Relaxed surfaces of HfSi (Pnma)

Miller indices refer to the conventional cell with roughly a = 6.9 Å, b = 3.8 Å, c = 5.2 Å. A slab's termination, or an adsorbate's site, needn't be the most stable one. Unless it was free, the lattice is the bulk crystal's, which may come from another functional.

A (210) slab (16 Hf and 16 Si atoms), relaxed in r2SCAN:
32
Lattice="5.2262 0 0 0 10.2018 0 0 0 23.4504" pbc="T T F"
Si 4.462 1.791 7.389
Si 3.377 6.892 7.389
Hf 4.585 4.429 7.804
Hf 3.254 9.53 7.804
Si 1.921 5.083 8.087
Si 0.692 10.184 8.087
Hf 1.946 2.384 8.256
Hf 0.668 7.485 8.256
Si 3.288 4.109 10.061
Si 4.551 9.209 10.061
Hf 4.579 1.704 10.185
Hf 3.26 6.805 10.185
Hf 0.651 4.733 10.674
Hf 1.962 9.834 10.674
Si 1.872 2.326 10.904
Si 0.741 7.427 10.904
Si 3.354 1.345 12.547
Si 4.485 6.445 12.547
Hf 3.265 4.039 12.776
Hf 4.575 9.14 12.776
Hf 0.647 1.967 13.265
Hf 1.966 7.068 13.265
Si 0.675 4.663 13.389
Si 1.938 9.764 13.389
Hf 3.281 1.287 15.194
Hf 4.559 6.388 15.194
Si 4.534 3.689 15.363
Si 3.305 8.79 15.363
Hf 1.972 4.342 15.646
Hf 0.641 9.443 15.646
Si 0.764 1.88 16.062
Si 1.849 6.98 16.062

A (210) slab with O added as an adsorbate (32 Hf, 1 O and 32 Si atoms), relaxed in r2SCAN with the first 32 atoms held:
65
Lattice="-10.4524 0 0 -5.2262 -10.2018 0 0 0 23.4504" pbc="T T F"
Si -11.217 -8.411 6.139
Si -5.991 -8.411 6.139
Si -7.075 -3.31 6.139
Si -1.849 -3.31 6.139
Hf -11.094 -5.772 6.554
Hf -5.867 -5.772 6.554
Hf -7.198 -0.671 6.554
Hf -1.972 -0.671 6.554
Si -8.531 -5.119 6.837
Si -3.305 -5.119 6.837
Si -9.76 -0.018 6.837
Si -4.534 -0.018 6.837
Hf -13.733 -7.818 7.006
Hf -8.507 -7.818 7.006
Hf -9.785 -2.717 7.006
Hf -4.559 -2.717 7.006
Si -12.39 -6.093 8.811
Si -7.164 -6.093 8.811
Si -5.902 -0.992 8.811
Si -0.675 -0.992 8.811
Hf -11.099 -8.498 8.935
Hf -5.873 -8.498 8.935
Hf -7.192 -3.397 8.935
Hf -1.966 -3.397 8.935
Hf -9.801 -5.469 9.424
Hf -4.575 -5.469 9.424
Hf -8.491 -0.368 9.424
Hf -3.265 -0.368 9.424
Si -13.807 -7.876 9.654
Si -8.581 -7.876 9.654
Si -9.711 -2.775 9.654
Si -4.485 -2.775 9.654
Si -12.329 -8.85 11.317
Si -7.102 -8.863 11.29
Si -11.197 -3.758 11.296
Si -5.963 -3.753 11.297
Hf -12.424 -6.16 11.518
Hf -7.187 -6.162 11.528
Hf -0.655 -1.065 11.521
Hf -5.869 -1.047 11.531
Hf -9.799 -8.239 12.014
Hf -4.593 -8.236 12.013
Hf -8.49 -3.134 12.012
Hf -3.263 -3.137 12.016
Si -9.777 -5.543 12.139
Si -4.554 -5.543 12.14
Si -8.518 -0.433 12.125
Si -3.281 -0.447 12.148
Hf -7.152 -8.929 13.935
Hf -11.128 -3.797 13.939
Hf -5.889 -3.829 13.943
Hf -12.353 -8.949 14.017
Si -7.191 -1.472 14.017
Si -11.141 -6.478 14.06
Si -5.909 -6.521 14.114
Si -1.93 -1.413 14.125
Hf -3.246 -5.866 14.397
Hf -8.472 -5.835 14.408
Hf -9.813 -0.759 14.384
Hf -4.611 -0.731 14.439
Si -4.438 -8.327 14.816
Si -9.544 -8.236 14.824
Si -8.626 -3.226 14.816
Si -3.385 -3.224 14.823
O -10.753 -9.3 15.454
